Relaxed structures: P4132 Mo3Al2C(110) on Im-3m Ta(110)

1 cell of Mo3Al2C(110) on 8 of Ta(110), with [001] along [001]; the film is strained by −3.8% and −3.8% in the plane and +3.4% along its normal. The learned potential PET-MAD placed the film on the substrate, for up to three pairs of terminations. DFT then relaxed up to 6 Å on each side of the interface, with the rest of the substrate held and the rest of the film rigid, and the same atoms of each slab alone.

The interface (24 Al, 12 C, 36 Mo and 40 Ta atoms), relaxed in r2SCAN+rVV10:
112
Lattice="3.8036 5.3791 0 -7.6072 5.3791 0 0 0 38.4" pbc="T T F"
Ta -0.95 2.687 6.624
Ta -4.754 5.377 6.624
Ta -1.901 5.377 6.624
Ta 0.952 5.377 6.624
Ta -5.705 8.066 6.624
Ta -2.852 8.066 6.624
Ta 0.001 8.066 6.624
Ta -3.803 10.756 6.624
Ta -1.902 1.344 8.83
Ta 0.951 1.344 8.83
Ta -5.705 4.034 8.83
Ta -2.852 4.034 8.83
Ta 0 4.034 8.83
Ta 2.853 4.034 8.83
Ta -3.803 6.723 8.83
Ta -0.951 6.723 8.83
Ta 0 0 11.194
Ta -3.804 2.69 11.194
Ta -0.951 2.69 11.194
Ta 1.902 2.69 11.194
Ta -4.755 5.379 11.194
Ta -1.902 5.379 11.194
Ta 0.951 5.379 11.194
Ta -2.853 8.069 11.194
Ta 0.91 1.301 13.532
Ta -1.891 1.39 13.506
Ta -2.868 3.994 13.479
Ta 0.008 4.014 13.464
Ta -5.689 4.055 13.526
Ta -3.871 6.694 13.488
Ta -0.935 6.766 13.464
Ta -4.712 9.448 13.496
Ta 1.915 2.737 15.661
Ta -1.996 5.366 15.659
Ta 0.933 5.463 15.732
Ta -2.893 7.971 15.675
Ta -3.693 2.761 15.91
Ta -0.934 2.795 15.999
Ta -4.798 5.5 16.305
Ta -3.883 10.489 16.292
C -0.567 4.952 17.202
Al 0.704 1.784 17.768
Al -1.622 8.637 17.79
Mo 1.333 4.375 18.115
Mo -2.403 5.976 18.159
Mo -4.26 7.954 18.157
C -4.384 5.841 18.621
Mo 0.107 6.723 18.599
C -4.317 10.02 18.608
Mo -1.17 3.664 18.78
Mo -6.25 5.19 19.283
Mo -1.146 0.946 19.744
Mo -3.728 4.062 19.746
C -2.488 2.467 19.947
Al 1.088 2.489 20.081
Al -2.172 7.908 20.058
Al 0.621 4.847 20.728
Al -1.726 5.543 20.749
Mo -4.312 6.483 20.844
Mo -4.398 9.276 20.849
Mo 0.038 7.411 21.648
Mo -1.165 2.957 21.655
Al -5.537 4.205 21.866
Al -6.992 6.187 21.872
C -4.376 7.884 22.465
Al -3.182 4.571 22.566
Al 2.059 5.817 22.564
Mo 1.336 3.254 22.927
Mo -2.461 7.156 22.878
Mo -0.572 5.197 23.293
C -0.55 3.169 23.765
Mo -4.971 6.292 23.77
C -0.58 7.226 23.768
Mo -3.772 9.48 23.765
Mo -2.466 2.51 24.244
Mo 0.019 1.38 24.686
Mo -4.958 3.634 24.691
C -6.276 5.195 25.049
Al -2.757 5.178 24.996
Al 1.621 5.215 24.995
Al -3.191 7.536 25.691
Al -5.556 8.237 25.691
Mo -0.567 3.793 25.887
Mo -0.569 6.6 25.884
Mo -4.957 5.678 26.63
Mo -3.781 10.104 26.652
Al -1.737 1.515 26.817
Al -3.195 3.504 26.835
Al 0.624 1.901 27.545
C -0.551 5.195 27.496
Al -1.751 8.489 27.544
Mo 1.336 4.46 27.865
Mo -2.453 5.904 27.868
Mo -4.386 7.846 28.204
Mo -1.203 3.586 28.731
C -4.343 5.816 28.708
Mo 0.082 6.802 28.728
C -4.355 9.842 28.724
Mo -6.246 5.193 29.191
Mo -1.087 0.927 29.46
Mo -3.781 4.03 29.672
Al -2.163 7.887 30.021
C -2.433 2.418 30.067
Al 1.021 2.478 30.087
Mo -4.256 6.507 30.661
Mo -4.438 9.191 30.673
Al -1.729 5.502 30.821
Al 0.715 4.941 30.882
Mo -1.214 2.951 31.513
Mo -0.003 7.573 31.549
Al 0.253 0.738 31.848
Al -5.528 4.291 31.811

The strained slab of P4132 Mo3Al2C(110) alone (24 Al, 12 C and 36 Mo atoms), relaxed in r2SCAN+rVV10:
72
Lattice="3.8036 5.3791 0 -7.6072 5.3791 0 0 0 28" pbc="T T F"
C -0.523 5.196 6.77
Al 0.625 1.912 6.872
Al -1.675 8.485 6.87
Mo 1.279 4.463 7.424
Mo -2.325 5.933 7.419
Mo -4.333 7.88 7.723
C -4.283 5.818 8.029
C -4.368 9.946 8.032
Mo -1.06 3.685 8.181
Mo 0.008 6.71 8.182
Mo -6.229 5.203 8.421
Mo -1.139 0.936 9.01
Mo -3.711 4.078 9.014
C -2.425 2.505 9.302
Al 1.072 2.454 9.306
Al -2.126 7.942 9.304
Al 0.658 4.822 10.064
Al -1.709 5.573 10.063
Mo -4.322 6.516 10.174
Mo -4.341 9.256 10.169
Mo -1.12 2.978 10.988
Mo 0.069 7.419 10.991
Al -5.498 4.213 11.145
Al -6.964 6.177 11.141
C -4.324 7.884 11.81
Al -3.147 4.578 11.886
Al 2.097 5.814 11.886
Mo 1.378 3.217 12.158
Mo -2.421 7.167 12.166
Mo -0.528 5.195 12.62
C -0.505 3.167 13.092
Mo -4.927 6.29 13.098
C -0.535 7.224 13.096
Mo -3.728 9.478 13.092
Mo -2.422 2.508 13.571
Mo 0.064 1.379 14.013
Mo -4.914 3.633 14.018
Al -2.713 5.176 14.323
Al 1.665 5.214 14.322
C -6.232 5.194 14.376
Al -3.147 7.534 15.018
Al -5.512 8.236 15.018
Mo -0.523 3.792 15.214
Mo -0.525 6.598 15.211
Mo -4.913 5.676 15.957
Mo -3.737 10.102 15.98
Al -1.693 1.514 16.144
Al -3.15 3.503 16.163
C -0.506 5.194 16.823
Al 0.668 1.9 16.872
Al -1.706 8.488 16.871
Mo 1.38 4.458 17.192
Mo -2.409 5.902 17.195
Mo -4.342 7.844 17.532
C -4.299 5.814 18.035
Mo -1.159 3.585 18.059
Mo 0.126 6.8 18.055
C -4.311 9.841 18.051
Mo -6.201 5.192 18.518
Mo -1.043 0.926 18.787
Mo -3.737 4.029 19
Al -2.118 7.886 19.348
C -2.389 2.416 19.395
Al 1.065 2.477 19.414
Mo -4.212 6.506 19.988
Mo -4.394 9.19 20
Al -1.685 5.501 20.148
Al 0.759 4.94 20.209
Mo -1.169 2.95 20.84
Mo 0.041 7.572 20.876
Al -5.484 4.29 21.138
Al 0.297 0.737 21.175

The interface (24 Al, 12 C, 36 Mo and 40 Ta atoms), relaxed in r2SCAN+rVV10:
112
Lattice="3.8036 5.3791 0 -7.6072 5.3791 0 0 0 38.4" pbc="T T F"
Ta -0.95 2.687 6.542
Ta -4.754 5.377 6.542
Ta -1.901 5.377 6.542
Ta 0.952 5.377 6.542
Ta -5.705 8.066 6.542
Ta -2.852 8.066 6.542
Ta 0.001 8.066 6.542
Ta -3.803 10.756 6.542
Ta -1.902 1.344 8.747
Ta 0.951 1.344 8.747
Ta -5.705 4.034 8.747
Ta -2.852 4.034 8.747
Ta 0 4.034 8.747
Ta 2.853 4.034 8.747
Ta -3.803 6.723 8.747
Ta -0.951 6.723 8.747
Ta 0 0 11.111
Ta -3.804 2.69 11.111
Ta -0.951 2.69 11.111
Ta 1.902 2.69 11.111
Ta -4.755 5.379 11.111
Ta -1.902 5.379 11.111
Ta 0.951 5.379 11.111
Ta -2.853 8.069 11.111
Ta 0.958 1.36 13.42
Ta -2.858 4.016 13.419
Ta 0.015 4.047 13.399
Ta -3.785 6.745 13.39
Ta -0.974 6.696 13.427
Ta 1.887 6.708 13.398
Ta -4.732 9.437 13.429
Ta -1.921 9.389 13.39
Ta -4.754 5.375 15.52
Ta -0.95 2.685 15.588
Ta 0.952 5.377 15.728
Ta 1.965 2.84 15.789
Ta -0.063 7.915 15.779
Ta -2.852 8.063 15.822
Ta -1.965 5.307 15.879
Ta -7.542 5.439 15.875
Al 0.325 2.111 17.807
Al -2.229 3.241 17.806
Mo -4.816 4.035 17.835
Mo -4.694 6.699 17.837
Mo -0.249 4.865 18.268
Mo 2.148 5.866 18.269
Al -2.093 6.919 18.298
Al -3.616 9.198 18.293
Al 1.758 3.384 19.424
C -4.757 5.365 19.419
Al 0.143 7.348 19.424
Mo -2.846 4.635 19.963
Mo -6.666 6.097 19.964
Mo -0.953 2.675 20.136
C -0.891 4.823 20.429
C 2.79 5.905 20.428
Mo -4.12 6.983 20.632
Mo -1.589 9.127 20.632
Mo 0.95 5.365 21.101
Mo -1.576 6.473 21.665
Mo -4.131 9.637 21.666
Al -3.149 2.628 21.832
Al 1.244 2.723 21.831
C -2.854 8.055 21.912
Al -3.588 4.98 22.594
Al -5.926 5.751 22.596
Mo -0.901 1.288 22.706
Mo -1.005 4.064 22.703
Mo -4.175 7.586 23.527
Mo -1.533 8.523 23.527
Al 1.673 4.367 23.723
Al 0.225 6.363 23.725
C -0.951 2.673 24.362
Al -2.143 5.985 24.419
Al -3.567 10.125 24.419
Mo 0.959 1.958 24.734
Mo -2.86 3.397 24.728
Mo -4.76 5.366 25.172
Mo -0.353 4.27 25.644
Mo 2.252 6.461 25.649
C -4.768 7.395 25.648
C -0.934 8.717 25.644
Mo -2.851 8.058 26.123
Mo 2.264 3.803 26.57
Mo -0.365 6.928 26.565
Al -2.561 5.374 26.85
Al -6.949 5.358 26.85
C 0.946 5.364 26.934
Al 0.22 2.319 27.561
Al -2.122 3.034 27.559
Mo -4.764 3.983 27.744
Mo -4.744 6.745 27.746
Mo -0.366 4.902 28.537
Mo 2.267 5.831 28.532
Al -2.108 7.068 28.645
Al -3.599 9.044 28.646
Al 1.629 3.284 29.402
C -4.758 5.366 29.441
Al 0.272 7.448 29.4
Mo -2.845 4.686 29.677
Mo -6.671 6.051 29.69
Mo -0.953 2.676 30.282
Mo -4.087 7.064 30.511
Mo -1.623 9.051 30.51
C -0.884 0.669 30.727
C -1.034 4.678 30.739
Mo 0.949 5.364 30.996
Mo -1.535 6.586 31.275
Mo -4.167 9.525 31.276
Al 1.296 2.57 31.83
Al -3.205 2.797 31.826
C -2.854 8.052 31.929

The strained slab of P4132 Mo3Al2C(110) alone (24 Al, 12 C and 36 Mo atoms), relaxed in r2SCAN+rVV10:
72
Lattice="3.8036 5.3791 0 -7.6072 5.3791 0 0 0 28" pbc="T T F"
Al 0.215 2.159 6.789
Al -2.13 3.23 6.789
Mo -4.65 4.042 7.111
Mo -4.883 6.68 7.105
Al -2.192 6.956 7.781
Al -3.514 9.118 7.783
Mo -0.324 5.014 7.911
Mo 2.243 5.7 7.904
Al 1.673 3.269 8.598
C -4.736 5.358 8.61
Al 0.238 7.451 8.588
Mo -2.838 4.559 9.198
Mo -6.651 6.154 9.175
Mo -0.952 2.656 9.357
C -0.889 4.674 9.873
C 2.824 6.016 9.872
Mo -4.138 6.947 9.883
Mo -1.56 9.141 9.874
Mo 0.963 5.365 10.465
Mo -1.487 6.522 10.659
Mo -4.196 9.566 10.69
Al -3.147 2.645 11.101
Al 1.247 2.692 11.1
C -2.843 8.036 11.175
Al -3.564 5.008 11.817
Al -5.941 5.707 11.816
Mo -0.913 1.283 11.972
Mo -0.986 4.053 11.967
Mo -4.175 7.579 12.773
Mo -1.533 8.517 12.773
Al 1.674 4.36 12.969
Al 0.226 6.357 12.971
C -0.95 2.667 13.607
Al -2.142 5.979 13.665
Al -3.567 10.119 13.665
Mo 0.96 1.951 13.98
Mo -2.859 3.39 13.974
Mo -4.759 5.359 14.418
Mo -0.352 4.263 14.89
Mo 2.252 6.454 14.895
C -4.767 7.388 14.893
C -0.933 8.71 14.89
Mo -2.85 8.051 15.369
Mo 2.265 3.797 15.816
Mo -0.364 6.922 15.811
Al -6.948 5.351 16.096
Al -2.56 5.368 16.096
C 0.946 5.357 16.18
Al 0.221 2.312 16.807
Al -2.121 3.027 16.805
Mo -4.763 3.977 16.99
Mo -4.744 6.738 16.992
Mo -0.365 4.896 17.783
Mo 2.268 5.824 17.778
Al -2.107 7.061 17.892
Al -3.598 9.037 17.892
Al 1.63 3.278 18.648
Al 0.273 7.442 18.646
C -4.758 5.36 18.687
Mo -2.844 4.679 18.922
Mo -6.67 6.044 18.936
Mo -0.953 2.67 19.528
Mo -4.086 7.058 19.757
Mo -1.622 9.044 19.756
C -0.883 0.662 19.973
C -1.033 4.672 19.985
Mo 0.95 5.357 20.242
Mo -1.535 6.579 20.521
Mo -4.166 9.518 20.522
Al 1.297 2.563 21.076
Al -3.204 2.79 21.072
C -2.853 8.046 21.175

The interface (24 Al, 12 C, 36 Mo and 40 Ta atoms), relaxed in r2SCAN+rVV10:
112
Lattice="3.8036 5.3791 0 -7.6072 5.3791 0 0 0 38.4" pbc="T T F"
Ta -0.95 2.687 6.745
Ta -4.754 5.377 6.745
Ta -1.901 5.377 6.745
Ta 0.952 5.377 6.745
Ta -5.705 8.066 6.745
Ta -2.852 8.066 6.745
Ta 0.001 8.066 6.745
Ta -3.803 10.756 6.745
Ta -1.902 1.344 8.95
Ta 0.951 1.344 8.95
Ta -5.705 4.034 8.95
Ta -2.852 4.034 8.95
Ta 0 4.034 8.95
Ta 2.853 4.034 8.95
Ta -3.803 6.723 8.95
Ta -0.951 6.723 8.95
Ta 0 0 11.315
Ta -3.804 2.69 11.315
Ta -0.951 2.69 11.315
Ta 1.902 2.69 11.315
Ta -4.755 5.379 11.315
Ta -1.902 5.379 11.315
Ta 0.951 5.379 11.315
Ta -2.853 8.069 11.315
Ta -2.879 4.018 13.589
Ta 0.036 4.049 13.552
Ta -6.653 6.686 13.61
Ta -0.963 6.726 13.636
Ta 1.902 6.713 13.62
Ta -4.698 9.452 13.573
Ta -3.817 6.727 13.707
Ta -1.884 9.38 13.717
Ta 1.981 2.801 15.694
Ta -0.868 2.679 15.765
Ta -1.909 5.297 15.802
Ta 1.082 5.452 15.982
Ta 0.014 8.001 15.985
Ta -4.779 5.259 16.063
Ta -7.512 5.403 16.062
Ta -2.886 8.044 16.413
Mo -2.289 3.744 18.02
Mo 0.278 4.093 18.009
Al -1.076 6.334 18.011
C -2.739 9.531 17.98
Al -5.55 7.376 18.102
Al -0.527 1.653 18.306
Al -3.554 5.91 18.265
Mo 2.819 4.517 18.528
Mo -4.754 3.366 18.808
Mo 0.991 6.623 19.43
Mo -6.155 5.407 19.713
Mo -3.324 7.999 19.743
C 1.143 4.651 19.897
C -2.953 3.241 19.986
Mo -0.929 3.929 20.373
Mo 1.598 2.815 20.692
Mo -3.479 5.077 20.796
Al -1.292 6.602 20.828
C -4.728 6.653 20.871
Al -0.584 1.285 20.957
Al -1.649 8.967 21.722
Al -4.026 9.696 21.726
Mo 0.929 5.255 21.944
Mo -2.767 2.641 21.996
Mo -6.001 6.168 22.646
Mo -3.428 7.116 22.65
Al -0.188 2.93 22.882
Al -1.646 4.984 22.857
C 0.979 6.629 23.527
Al 2.166 3.322 23.585
Al -4.016 4.561 23.585
Mo 2.889 5.913 23.9
Mo -0.93 7.352 23.894
Mo -2.83 9.321 24.338
Mo -2.227 2.846 24.809
Mo 0.378 5.037 24.815
C -6.641 5.971 24.813
C -2.808 7.293 24.81
Mo -4.724 6.634 25.289
Mo 0.391 2.379 25.736
Mo -2.239 5.504 25.731
Al 2.592 3.923 26.041
Al -4.441 3.96 26.04
C -0.927 3.94 26.094
Al 2.171 6.283 26.703
Al -0.213 6.981 26.703
Mo -6.613 5.337 26.933
Mo -2.84 7.923 26.933
Mo -2.226 3.462 27.671
Mo 0.379 4.426 27.67
Al -3.996 5.633 27.858
Al -5.456 7.629 27.862
C -2.824 9.32 28.531
Al -0.22 1.854 28.595
Al -1.625 6.032 28.592
Mo 2.879 4.651 28.884
Mo -0.921 8.613 28.881
Mo 0.976 6.628 29.209
C -2.816 3.282 29.725
C 0.974 4.593 29.725
Mo -6.041 5.571 29.8
Mo -3.411 7.692 29.804
Mo -0.921 3.94 30.274
Mo 1.62 2.742 30.546
Mo -3.457 5.139 30.538
C -4.724 6.624 31.101
Al -0.552 1.416 31.236
Al -1.29 6.466 31.237
Mo -3.012 2.529 31.586
Mo 1.173 5.347 31.587
Al -1.593 9.022 31.727
Al -4.046 9.621 31.729

The strained slab of P4132 Mo3Al2C(110) alone (24 Al, 12 C and 36 Mo atoms), relaxed in r2SCAN+rVV10:
72
Lattice="3.8036 5.3791 0 -7.6072 5.3791 0 0 0 26.88" pbc="T T F"
Al -4.05 5.54 6.454
Al -5.386 7.713 6.456
Mo -2.197 3.662 6.614
Mo 0.37 4.214 6.615
Al -0.296 1.726 6.899
Al -1.532 6.15 6.901
C -2.814 9.317 7.076
Mo 2.975 4.641 7.694
Mo -0.996 8.613 7.698
Mo 0.988 6.626 7.827
Mo -6.071 5.508 8.421
Mo -3.363 7.747 8.421
C -2.809 3.228 8.484
C 0.987 4.647 8.487
Mo -0.911 3.938 9.007
Mo 1.576 2.788 9.259
Mo -3.4 5.087 9.255
Al -0.617 1.289 9.569
Al -1.211 6.588 9.57
C -4.716 6.626 9.687
Al -1.626 8.949 10.372
Al -4.006 9.686 10.373
Mo -2.814 2.603 10.539
Mo 0.983 5.274 10.543
Mo -6.035 6.159 11.306
Mo -3.401 7.098 11.304
Al -0.18 2.927 11.488
Al -1.649 4.95 11.488
Al 2.176 3.319 12.214
Al -4.006 4.558 12.215
C 0.989 6.625 12.157
Mo 2.9 5.91 12.53
Mo -0.92 7.349 12.524
Mo -2.82 9.318 12.968
Mo -2.217 2.843 13.439
Mo 0.388 5.034 13.445
C -6.631 5.968 13.443
C -2.797 7.29 13.44
Mo -4.714 6.631 13.919
Mo 0.401 2.376 14.366
Mo -2.228 5.501 14.361
C -0.917 3.937 14.724
Al 2.602 3.92 14.671
Al -4.431 3.957 14.67
Al 2.181 6.28 15.333
Al -0.203 6.977 15.333
Mo -6.603 5.334 15.563
Mo -2.83 7.92 15.563
Mo -2.216 3.459 16.301
Mo 0.389 4.423 16.3
Al -3.986 5.63 16.488
Al -5.446 7.626 16.492
Al -0.21 1.851 17.225
Al -1.615 6.029 17.222
C -2.814 9.317 17.161
Mo 2.889 4.648 17.514
Mo -0.911 8.61 17.511
Mo 0.986 6.625 17.839
C -2.806 3.279 18.355
C 0.985 4.59 18.355
Mo -6.031 5.568 18.43
Mo -3.401 7.689 18.434
Mo -0.911 3.937 18.904
Mo 1.63 2.739 19.175
Mo -3.447 5.136 19.168
C -4.714 6.62 19.731
Al -0.542 1.413 19.866
Al -1.28 6.463 19.867
Mo -3.002 2.526 20.216
Mo 1.183 5.344 20.217
Al -1.583 9.019 20.357
Al -4.035 9.618 20.359
